Relaxed surfaces of Sr2MnTiO5 (Ima2)

Miller indices refer to the conventional cell with roughly a = 16.0 Å, b = 5.7 Å, c = 5.6 Å. A slab's termination, or an adsorbate's site, needn't be the most stable one. Unless it was free, the lattice is the bulk crystal's, which may come from another functional.

A (100) slab (8 Mn, 40 O, 16 Sr and 8 Ti atoms), relaxed in r2SCAN+U:
72
Lattice="5.548 0 0 0 11.1971 0 0 0 31.2997" pbc="T T F"
O 4.886 6.123 7.644
O 2.113 7.876 7.644
Mn 2.976 6.169 7.802
Mn 0.203 7.829 7.803
O 2.627 5.226 9.603
O 5.402 8.771 9.604
O 2.689 0.063 9.808
O 5.463 2.737 9.807
Sr 5.529 5.296 9.784
Sr 2.756 8.702 9.785
Sr 5.518 0.085 9.929
Sr 2.743 2.714 9.929
O 1.317 7.012 11.382
O 4.09 6.984 11.383
Ti 2.741 5.61 11.581
Ti 5.515 8.388 11.583
Ti 2.742 0.014 11.722
O 1.329 1.417 11.718
O 4.103 1.383 11.717
Ti 5.515 2.786 11.721
O 4.092 4.205 11.721
O 1.319 9.792 11.722
O 1.332 4.169 11.767
O 4.106 9.828 11.767
Sr 5.521 5.654 13.406
Sr 2.748 8.341 13.405
Sr 5.521 0.037 13.521
Sr 2.747 2.765 13.519
O 2.681 5.823 13.542
O 5.455 8.172 13.542
O 2.623 0.114 13.723
O 5.397 2.687 13.723
O 2.12 3.568 15.65
Mn 0.152 8.594 15.649
O 2.153 8.816 15.649
Mn 2.891 10.742 15.65
Mn 0.117 3.255 15.65
O 4.927 5.18 15.651
Mn 2.926 5.403 15.65
O 4.894 10.428 15.65
O 2.623 0.112 17.577
O 5.397 2.685 17.577
Sr 5.521 0.035 17.78
Sr 2.747 2.763 17.779
O 2.681 5.825 17.758
O 5.455 8.174 17.758
Sr 5.522 5.656 17.894
Sr 2.747 8.343 17.894
O 1.332 4.169 19.532
O 4.105 9.828 19.533
Ti 2.741 0.013 19.579
O 1.329 1.417 19.582
O 4.103 1.383 19.582
Ti 5.516 2.786 19.577
O 4.093 4.205 19.577
O 1.318 9.792 19.578
Ti 2.741 5.609 19.717
Ti 5.515 8.387 19.719
O 1.316 7.013 19.917
O 4.091 6.984 19.917
Sr 5.517 0.085 21.371
Sr 2.744 2.714 21.371
O 2.689 0.062 21.492
O 5.463 2.737 21.491
Sr 5.53 5.294 21.515
Sr 2.755 8.701 21.515
O 2.628 5.226 21.695
O 5.401 8.77 21.696
Mn 2.977 6.168 23.497
Mn 0.202 7.827 23.498
O 4.887 6.12 23.656
O 2.112 7.874 23.655

A (100) slab (8 Mn, 40 O, 16 Sr and 8 Ti atoms), relaxed in r2SCAN+U with the first 32 atoms held:
72
Lattice="5.548 0 0 0 11.1971 0 0 0 29.2971" pbc="T T F"
O 5.431 2.983 11.645
O 2.657 5.414 11.645
O 5.431 8.582 11.645
O 2.657 11.013 11.645
Mn 2.908 0.32 13.647
O 4.905 0.609 13.647
O 2.131 2.19 13.647
Mn 0.134 2.479 13.647
Mn 2.908 5.919 13.647
O 4.905 6.207 13.647
O 2.131 7.789 13.647
Mn 0.134 8.077 13.647
O 5.431 2.983 15.65
O 2.657 5.414 15.65
O 5.431 8.582 15.65
O 2.657 11.013 15.65
Sr 2.752 2.856 15.826
Sr 5.526 5.542 15.826
Sr 2.752 8.454 15.826
Sr 5.526 11.14 15.826
O 1.331 1.419 17.512
O 4.105 1.379 17.512
O 1.331 7.018 17.512
O 4.105 6.978 17.512
Ti 2.745 0 17.622
Ti 5.519 2.799 17.622
Ti 2.745 5.598 17.622
Ti 5.519 8.397 17.622
O 1.331 4.178 17.733
O 4.105 4.219 17.732
O 1.331 9.777 17.733
O 4.105 9.817 17.732
O 2.681 0.143 7.721
O 5.454 2.655 7.721
O 2.681 5.742 7.721
O 5.454 8.254 7.721
Sr 5.513 0.06 7.897
Sr 2.739 2.74 7.897
Sr 5.513 5.658 7.897
Sr 2.739 8.339 7.897
O 1.336 4.178 9.543
O 4.11 4.22 9.543
O 1.336 9.776 9.543
O 4.11 9.818 9.543
Ti 5.509 2.803 9.635
Ti 2.735 5.595 9.635
Ti 5.509 8.401 9.635
Ti 2.735 11.194 9.635
O 1.319 1.403 9.739
O 4.093 1.396 9.74
O 1.319 7.002 9.739
O 4.093 6.994 9.74
Sr 2.751 2.86 11.481
Sr 5.525 5.538 11.481
Sr 2.751 8.458 11.481
Sr 5.525 11.137 11.481
Sr 5.523 0.099 19.424
Sr 2.749 2.7 19.423
Sr 5.523 5.697 19.424
Sr 2.749 8.298 19.423
O 2.659 0.16 19.593
O 5.433 2.639 19.593
O 2.659 5.758 19.593
O 5.433 8.237 19.593
Mn 0.215 3.343 21.549
Mn 2.989 5.054 21.55
Mn 0.215 8.941 21.549
Mn 2.989 10.653 21.55
O 2.13 3.326 21.643
O 4.904 5.071 21.643
O 2.13 8.924 21.643
O 4.904 10.67 21.643

A (010) slab (16 Mn, 80 O, 32 Sr and 16 Ti atoms), relaxed in r2SCAN+U with the first 64 atoms held:
144
Lattice="5.548 0 0 0 31.799 0 0 0 26.5568" pbc="T T F"
O 4.905 3.975 11.27
O 4.905 19.874 11.27
Mn 2.908 3.975 11.559
Mn 2.908 19.874 11.559
O 2.657 9.922 11.695
O 2.657 13.927 11.695
O 2.657 25.822 11.695
O 2.657 29.827 11.695
Sr 5.526 9.746 11.822
Sr 5.526 14.103 11.822
Sr 5.526 25.646 11.822
Sr 5.526 30.003 11.822
Ti 2.745 0 11.879
Sr 5.526 1.796 11.935
Sr 5.526 6.153 11.935
Ti 2.745 7.95 11.879
Ti 2.745 15.899 11.879
Sr 5.526 17.696 11.935
Sr 5.526 22.053 11.935
Ti 2.745 23.849 11.879
O 2.657 1.972 12.063
O 2.657 5.977 12.063
O 2.657 17.872 12.063
O 2.657 21.877 12.063
Mn 2.908 11.925 12.199
Mn 2.908 27.824 12.199
O 4.905 11.925 12.488
O 4.905 27.824 12.488
O 1.331 8.06 13.299
O 4.105 8.06 13.258
O 1.331 15.789 13.299
O 4.105 15.789 13.258
O 1.331 23.96 13.299
O 4.105 23.959 13.258
O 1.331 31.689 13.299
O 4.105 31.689 13.258
O 2.131 11.925 14.069
O 2.131 27.824 14.069
Mn 0.134 11.925 14.358
Mn 0.134 27.824 14.358
O 5.431 1.972 14.494
O 5.431 5.977 14.494
O 5.431 17.872 14.494
O 5.431 21.877 14.494
Sr 2.752 1.796 14.621
Sr 2.752 6.154 14.621
Sr 2.752 17.696 14.621
Sr 2.752 22.053 14.621
Ti 5.519 0 14.678
Ti 5.519 7.95 14.678
Sr 2.752 9.746 14.735
Sr 2.752 14.103 14.735
Ti 5.519 15.9 14.678
Ti 5.519 23.849 14.678
Sr 2.752 25.645 14.735
Sr 2.752 30.003 14.735
O 5.431 9.922 14.862
O 5.431 13.927 14.862
O 5.431 25.822 14.862
O 5.431 29.827 14.862
Mn 0.134 3.975 14.998
Mn 0.134 19.874 14.998
O 2.131 3.975 15.287
O 2.131 19.875 15.287
O 1.582 7.974 7.951
O 1.581 15.878 7.951
O 1.582 23.873 7.951
O 1.582 31.777 7.951
O 5.305 1.905 8.889
O 5.304 6.046 8.887
Mn 0.162 11.925 8.921
O 5.304 17.805 8.89
O 5.305 21.946 8.888
Mn 0.163 27.825 8.923
O 2.067 11.925 9.014
O 2.068 27.825 9.023
Ti 0.207 0.038 9.05
Sr 2.814 1.815 9.069
Sr 2.814 6.137 9.068
Ti 0.206 7.913 9.05
O 5.315 9.892 9.105
O 5.315 13.958 9.105
Ti 0.206 15.938 9.051
Sr 2.813 17.714 9.069
Sr 2.814 22.037 9.068
Ti 0.207 23.813 9.05
O 5.316 25.792 9.105
O 5.316 29.858 9.105
Sr 2.805 9.781 9.159
Sr 2.804 14.07 9.159
Sr 2.805 25.68 9.16
Sr 2.805 29.97 9.16
Mn 0.097 3.977 9.365
Mn 0.097 19.877 9.365
O 2.089 3.976 9.666
O 2.089 19.876 9.666
O 4.005 0.092 10.452
O 4.005 7.859 10.452
O 4.004 15.991 10.452
O 4.005 23.759 10.452
O 1.252 0.117 10.557
O 1.252 7.832 10.557
O 1.252 16.016 10.557
O 1.252 23.732 10.557
O 4.026 0.117 16
O 4.026 7.833 16
O 4.026 16.017 16
O 4.026 23.732 16
O 1.231 0.091 16.105
O 1.231 7.858 16.105
O 1.231 15.99 16.105
O 1.23 23.758 16.105
O 4.863 3.974 16.891
O 4.863 19.873 16.891
Mn 2.871 3.973 17.192
Mn 2.871 19.872 17.192
Sr 0.031 9.779 17.397
Sr 0.031 14.068 17.397
Sr 0.03 25.679 17.397
Sr 0.031 29.968 17.397
Ti 2.98 0.037 17.507
Sr 0.04 1.813 17.489
Sr 0.04 6.135 17.488
Ti 2.981 7.912 17.507
O 2.542 9.891 17.452
O 4.842 11.924 17.534
O 2.542 13.957 17.451
Ti 2.981 15.936 17.507
Sr 0.04 17.712 17.489
Sr 0.039 22.034 17.488
Ti 2.98 23.811 17.506
O 2.541 25.79 17.451
O 4.841 27.823 17.542
O 2.541 29.857 17.452
Mn 2.937 11.924 17.633
Mn 2.936 27.824 17.636
O 2.53 1.904 17.669
O 2.531 6.045 17.667
O 2.531 17.803 17.669
O 2.53 21.944 17.666
O 4.356 7.971 18.606
O 4.356 15.876 18.606
O 4.355 23.871 18.606
O 4.356 31.775 18.606

A (110) slab (4 Mn, 20 O, 8 Sr and 4 Ti atoms), relaxed in r2SCAN+U with the first 13 atoms held:
36
Lattice="5.548 0 0 -2.774 8.4283 0 0 0 25.9233" pbc="T T F"
Sr -0.022 1.713 11.062
O 2.657 1.922 11.123
Ti 2.745 0 11.605
O -0.117 6.507 12.086
Sr 2.752 6.715 12.148
O 4.105 0.354 12.943
O 1.331 0.368 12.981
Mn 0.134 4.785 13.227
O -0.117 2.729 13.416
O 2.131 4.881 13.499
Sr 2.752 2.605 13.595
Ti -0.029 0.93 14.245
Sr -0.022 7.683 14.895
O 5.288 0.472 7.949
Mn 0.174 2.449 7.927
O -1.087 6.874 8.001
O 2.047 2.747 8.06
Sr 2.875 0.566 8.226
Ti 3.042 7.363 8.942
O -0.653 3.386 9.45
Mn 2.893 3.563 9.655
O 2.589 5.642 9.735
Sr 0.083 5.655 9.734
O 1.232 8.007 10.241
O -1.529 8.108 10.307
O -0.651 5.401 14.995
O 2.62 7.507 15.16
Mn 2.906 5.454 15.295
O 4.033 1.468 15.429
O 1.208 1.479 15.525
Sr 0.137 3.595 16.274
O 2.577 3.758 16.484
Ti 3.099 1.944 16.952
Sr 0.132 0.114 17.393
O 2.526 0.3 17.527
O 4.584 2.196 17.922

A (310) slab (8 Mn, 40 O, 16 Sr and 8 Ti atoms), relaxed in r2SCAN+U with the first 31 atoms held:
72
Lattice="5.548 0 0 -2.774 11.5636 0 0 0 30.7677" pbc="T T F"
O 2.131 0.258 12.034
Sr 2.752 8.692 11.996
O -0.117 8.72 12.212
Ti 2.745 5.465 12.577
O -0.117 2.21 12.943
O 2.131 10.673 13.121
Sr 2.752 2.239 13.158
Mn 0.134 10.463 13.319
O 1.331 4.51 13.634
O 4.105 4.539 13.606
Sr -0.022 6.741 13.843
O 2.657 6.955 13.883
Ti -0.029 3.432 14.502
O -0.117 11.473 15.12
Sr -0.022 0.123 15.161
O 4.105 2.325 15.398
O 1.331 2.355 15.37
Mn 2.908 7.965 15.684
Sr 2.752 4.626 15.845
O -0.643 7.755 15.883
O -0.117 4.654 16.061
Ti 2.745 1.399 16.426
O 2.657 9.708 16.792
O 2.131 6.607 16.97
Sr -0.022 9.736 17.007
Mn 0.134 6.397 17.168
O 1.331 0.444 17.482
O 4.105 0.473 17.455
Sr -0.022 2.675 17.692
O 2.657 2.889 17.732
Ti 2.745 10.93 18.351
O 2.744 10.249 7.412
Sr 0.145 1.079 7.997
O 2.158 4.421 8.018
Mn 0.27 4.532 8.124
O 2.401 1.132 8.655
Ti 2.719 9.573 8.985
O -0.614 3.095 9.103
Mn 2.894 2.946 9.195
O -0.163 6.116 9.29
Sr 2.796 6.205 9.364
O 1.341 8.52 9.661
O -1.411 8.614 9.69
Sr -0.018 10.858 10.007
O 2.614 11.089 10.045
Ti -0.031 7.452 10.612
O 2.694 4.056 11.212
Sr -0.065 4.158 11.265
O 1.347 6.457 11.525
O -1.446 6.439 11.587
Mn 0.147 0.493 11.875
Sr 2.772 7.679 18.932
O -0.102 7.419 19.016
O 1.371 9.848 19.28
O -1.473 9.867 19.252
Mn 2.948 3.903 19.514
O -0.595 3.872 19.572
Sr 2.733 0.655 19.704
O -0.097 0.664 19.921
Ti -0.029 9.002 20.393
O 2.656 5.658 20.678
O 2.144 2.655 20.868
Sr -0.039 5.675 20.941
Mn 0.091 2.486 20.996
O -1.411 8.009 21.456
O 1.354 8.09 21.453
Sr 2.768 10.332 21.485
O -0.121 10.472 21.458
Ti 2.715 6.968 21.986
O -0.37 3.689 22.453
Sr 2.842 3.745 22.881
O 2.672 6.074 23.462

A (110) slab (8 Mn, 40 O, 16 Sr and 8 Ti atoms, net moment 2 μB), relaxed in r2SCAN+U:
72
Lattice="5.548 0 0 0 16.8566 0 0 0 25.9613" pbc="T T F"
Ti 2.717 11.08 7.977
O 2.573 9.279 8.3
Sr 2.781 1.296 8.368
Sr 5.547 9.501 8.415
O 5.067 0.487 8.632
O 1.968 15.875 8.696
O 4.915 7.402 8.824
O 4.166 11.724 8.784
O 1.332 11.873 8.755
Mn 2.99 7.341 8.922
O 1.379 3.305 9.033
Mn 0.217 15.767 8.963
O 4.078 3.392 9.086
Sr 5.537 5.301 9.686
Sr 2.78 13.929 9.811
O 5.438 14.12 9.814
O 2.554 5.758 9.922
Ti 2.698 3.722 10.153
Ti 5.535 12.192 10.352
Sr 5.481 1.991 10.638
O 5.533 10.231 10.707
O 2.676 1.797 10.868
Sr 2.797 10.447 11.155
O 1.384 12.508 11.5
O 4.177 12.502 11.566
O 1.335 4.131 11.792
O 4.132 4.138 11.768
Mn 0.139 8.475 11.876
Mn 2.956 0.088 11.984
O 2.695 14.86 12.072
O 4.98 0.209 12.18
Sr 2.752 6.269 12.34
O 5.442 6.482 12.339
O 2.106 8.558 12.331
Sr 5.534 14.82 12.452
Ti 5.504 4.559 12.906
Ti 2.73 13.169 13.056
Sr 2.759 2.908 13.51
O 4.879 9.17 13.627
O 2.668 11.246 13.622
Sr 5.526 11.459 13.623
O 2.207 0.662 13.783
O 5.469 2.868 13.888
Mn 0.182 0.783 13.98
Mn 2.912 9.252 14.084
O 1.359 13.59 14.193
O 4.109 13.597 14.169
O 1.401 5.226 14.396
O 4.157 5.22 14.46
Sr 0.021 7.281 14.807
O 5.451 15.929 15.094
O 2.758 7.497 15.253
Sr 2.708 15.737 15.328
Ti 2.76 5.536 15.61
Ti 5.472 14.005 15.809
O 5.329 11.968 16.039
O 2.664 3.608 16.147
Sr 0.005 3.799 16.151
Sr 2.764 12.426 16.276
O 1.305 14.335 16.876
O 4.154 14.422 16.93
Mn 2.99 1.959 16.996
Mn 0.218 10.386 17.04
O 2.142 10.325 17.137
O 4.107 5.858 17.204
O 1.394 6.005 17.178
O 2.293 0.383 17.332
O 4.743 1.848 17.256
Sr 2.773 8.226 17.547
Sr 0.008 16.43 17.596
O 5.348 8.452 17.658
Ti 5.492 6.65 17.984

A (100) slab (12 Mn, 60 O, 24 Sr and 12 Ti atoms), relaxed in r2SCAN+U with the first 44 atoms held:
108
Lattice="5.548 0 0 0 11.1971 0 0 0 39.2494" pbc="T T F"
Mn 0.134 3.12 15.65
O 2.131 3.408 15.65
O 4.905 4.99 15.65
Mn 2.908 5.278 15.65
Mn 0.134 8.718 15.65
O 2.131 9.007 15.65
O 4.905 10.588 15.65
Mn 2.908 10.877 15.65
O 2.657 0.184 17.652
O 5.431 2.615 17.652
O 2.657 5.783 17.652
O 5.431 8.214 17.652
Sr 5.526 0.057 17.829
Sr 2.752 2.743 17.828
Sr 5.526 5.655 17.829
Sr 2.752 8.341 17.828
O 1.331 4.179 19.514
O 4.105 4.219 19.514
O 1.331 9.777 19.514
O 4.105 9.818 19.514
Ti 2.745 0 19.625
Ti 5.519 2.799 19.625
Ti 2.745 5.599 19.625
Ti 5.519 8.398 19.625
O 1.331 1.42 19.735
O 4.105 1.379 19.735
O 1.331 7.018 19.735
O 4.105 6.978 19.735
Sr 2.752 2.856 21.421
Sr 5.526 5.542 21.421
Sr 2.752 8.454 21.421
Sr 5.526 11.14 21.421
O 5.431 2.983 21.597
O 2.657 5.414 21.597
O 5.431 8.582 21.597
O 2.657 11.013 21.597
Mn 2.908 0.32 23.6
O 4.905 0.609 23.599
O 2.131 2.19 23.6
Mn 0.134 2.479 23.6
Mn 2.908 5.919 23.6
O 4.905 6.207 23.599
O 2.131 7.789 23.6
Mn 0.134 8.077 23.6
O 4.889 6.119 7.65
O 2.114 7.878 7.65
Mn 2.981 6.173 7.806
Mn 0.206 7.824 7.806
O 2.632 5.257 9.625
O 5.406 8.74 9.624
O 2.693 0.039 9.789
O 5.467 2.761 9.789
Sr 5.526 5.317 9.805
Sr 2.752 8.679 9.805
Sr 5.522 0.074 9.909
Sr 2.748 2.725 9.909
O 1.314 7.012 11.43
O 4.088 6.985 11.43
Ti 2.736 5.608 11.606
Ti 5.509 8.389 11.606
Ti 2.747 0.015 11.702
O 1.337 1.419 11.67
O 4.111 1.381 11.67
Ti 5.521 2.785 11.702
O 4.095 4.207 11.729
O 1.321 9.789 11.729
O 1.331 4.175 11.771
O 4.105 9.822 11.771
Sr 5.511 5.642 13.443
Sr 2.737 8.355 13.443
Sr 5.534 0.053 13.49
Sr 2.76 2.746 13.489
O 2.674 5.803 13.584
O 5.448 8.194 13.584
O 2.637 0.157 13.692
O 5.411 2.643 13.692
O 5.411 8.555 25.557
O 2.637 11.04 25.557
O 5.448 3.003 25.666
O 2.674 5.394 25.665
Sr 2.737 2.842 25.807
Sr 5.511 5.555 25.807
Sr 2.76 8.451 25.76
Sr 5.534 11.144 25.76
O 1.321 1.408 27.52
O 4.105 1.375 27.479
O 1.331 7.022 27.478
O 4.095 6.99 27.52
Ti 5.521 8.412 27.547
Ti 2.747 11.182 27.547
Ti 5.509 2.808 27.643
Ti 2.736 5.589 27.643
O 1.337 9.778 27.579
O 4.111 9.817 27.579
O 1.314 4.186 27.82
O 4.088 4.212 27.82
Sr 2.748 8.472 29.341
Sr 5.522 11.123 29.341
Sr 2.752 2.518 29.445
Sr 5.526 5.88 29.445
O 5.467 8.436 29.461
O 2.693 11.158 29.461
O 5.406 2.457 29.625
O 2.632 5.94 29.625
Mn 0.206 3.373 31.443
Mn 2.981 5.024 31.444
O 2.114 3.319 31.599
O 4.889 5.078 31.6
